Relaxed surfaces of Sr2BeAl (R3m)

Miller indices refer to the conventional cell with roughly a = 4.2 Å, c = 23.8 Å. A slab's termination, or an adsorbate's site, needn't be the most stable one. Unless it was free, the lattice is the bulk crystal's, which may come from another functional.

A (0001) slab (2 Al, 2 Be and 4 Sr atoms), relaxed in LDA with the first 2 atoms held:
8
Lattice="4.2133 0 0 -2.1067 3.6488 0 0 0 27.7607" pbc="T T F"
Sr 0 0 11.99
Sr 0 2.433 15.771
Sr 0 0 7.819
Be 2.107 1.216 9.835
Al 0 2.433 9.856
Be 0 0 17.926
Al 2.107 1.216 17.908
Sr 0 2.433 19.945

A (0 1 -1 11) slab (7 Al, 7 Be and 14 Sr atoms), relaxed in LDA with the first 10 atoms held:
28
Lattice="4.2133 0 0 2.1067 15.6248 0 0 0 28.4971" pbc="T T F"
Al 2.107 12.554 12.051
Be 4.213 11.51 12.676
Sr 4.213 14.702 13.258
Sr 4.213 6.238 13.354
Al 4.213 9.43 13.936
Be 2.107 8.386 14.561
Sr 2.107 11.578 15.143
Sr 2.107 3.113 15.239
Al 2.107 6.305 15.821
Be 4.213 5.262 16.446
Sr 4.213 0.203 7.795
Al 4.213 3.219 8.558
Be 2.107 2.255 8.945
Sr 2.107 5.381 9.602
Sr 4.213 12.621 9.667
Al 2.107 0.142 10.17
Be 2.107 14.694 10.8
Sr 4.213 2.26 11.538
Sr 2.107 9.376 11.516
Sr 2.106 15.547 16.933
Sr 4.213 8.445 16.981
Al 4.213 3.107 17.69
Be 2.107 2.061 18.352
Sr 2.106 5.2 18.817
Sr 4.213 12.455 18.888
Al 4.213 15.533 19.516
Be 2.107 14.619 19.735
Sr 4.213 1.951 20.682
